Relaxed crystal structures

ScBO3 (R32), relaxed in r2SCAN:
{"group": "R32", "cell": {"a": 4.748, "c": 30.981}, "sites": [["Sc", "6c", 0, 0, 0.2919], ["Sc", "6c", 0, 0, 0.1248], ["B", "3a", 0, 0, 0], ["B", "3b", 0, 0, 0.5], ["B", "6c", 0, 0, 0.4146], ["O", "9d", 0.2901, 0, 0], ["O", "9e", 0.2899, 0, 0.5], ["O", "18f", 0.0455, 0.6707, 0.0822]]}

ScAlO3 (P63mc), relaxed in r2SCAN:
{"group": "P6_3mc", "cell": {"a": 3.209, "c": 23.224}, "sites": [["Sc", "2b", "1/3", "2/3", 0], ["Sc", "2b", "1/3", "2/3", 0.2486], ["Al", "2b", "1/3", "2/3", 0.6235], ["Al", "2a", 0, 0, 0.3722], ["O", "2b", "1/3", "2/3", 0.5423], ["O", "2b", "1/3", "2/3", 0.1217], ["O", "2b", "1/3", "2/3", 0.7032], ["O", "2a", 0, 0, 0.291], ["O", "2b", "1/3", "2/3", 0.37], ["O", "2a", 0, 0, 0.4533]]}

ScGaO3 (R3m), relaxed in r2SCAN:
{"group": "R3m", "cell": {"a": 3.274, "c": 17.798}, "sites": [["Sc", "3a", 0, 0, 0], ["Ga", "3a", 0, 0, 0.4967], ["O", "3a", 0, 0, 0.155], ["O", "3a", 0, 0, 0.384], ["O", "3a", 0, 0, 0.6048]]}

ScAlO3 (Cmc21), relaxed in r2SCAN:
{"group": "Cmc2_1", "cell": {"a": 3.15, "b": 15.118, "c": 5.001}, "sites": [["Sc", "4a", 0, 0.3268, 0.23], ["Al", "4a", 0, 0.102, 0.1786], ["O", "4a", 0, 0.2098, 0.0058], ["O", "4a", 0, 0.8785, 0.0214], ["O", "4a", 0, 0.5705, 0.0487]]}

ScAlO3 (P-6m2), relaxed in r2SCAN:
{"group": "P-6m2", "cell": {"a": 3.192, "c": 11.758}, "sites": [["Sc", "2g", 0, 0, 0.2465], ["Al", "1c", "1/3", "2/3", 0], ["Al", "1f", "2/3", "1/3", 0.5], ["O", "1a", 0, 0, 0], ["O", "1d", "1/3", "2/3", 0.5], ["O", "2h", "1/3", "2/3", 0.1594], ["O", "2i", "2/3", "1/3", 0.3369]]}

ScAlO3 (R3m), relaxed in HSEsol:
{"group": "R3m", "cell": {"a": 3.184, "c": 17.337}, "sites": [["Sc", "3a", 0, 0, 0], ["Al", "3a", 0, 0, 0.4968], ["O", "3a", 0, 0, 0.159], ["O", "3a", 0, 0, 0.388], ["O", "3a", 0, 0, 0.6038]]}
